Relaxed crystal structures

ZnBr2 (I-42d), relaxed in r2SCAN:
{"group": "I-42d", "cell": {"a": 5.85, "c": 10.644}, "sites": [["Zn", "4a", 0, 0, 0], ["Br", "8d", 0.239, 0.25, 0.125]]}

ZnBr2 (P3121), relaxed in r2SCAN:
{"group": "P3_121", "cell": {"a": 6.452, "c": 7.65}, "sites": [["Zn", "3a", 0.4479, 0, "1/3"], ["Br", "6c", 0.3658, 0.3194, 0.2592]]}

ZnBr2 (P41212), relaxed in r2SCAN:
{"group": "P4_12_12", "cell": {"a": 6.579, "c": 8.476}, "sites": [["Zn", "4a", 0.3368, 0.3368, 0], ["Br", "8b", 0.2112, 0.2054, 0.2455]]}
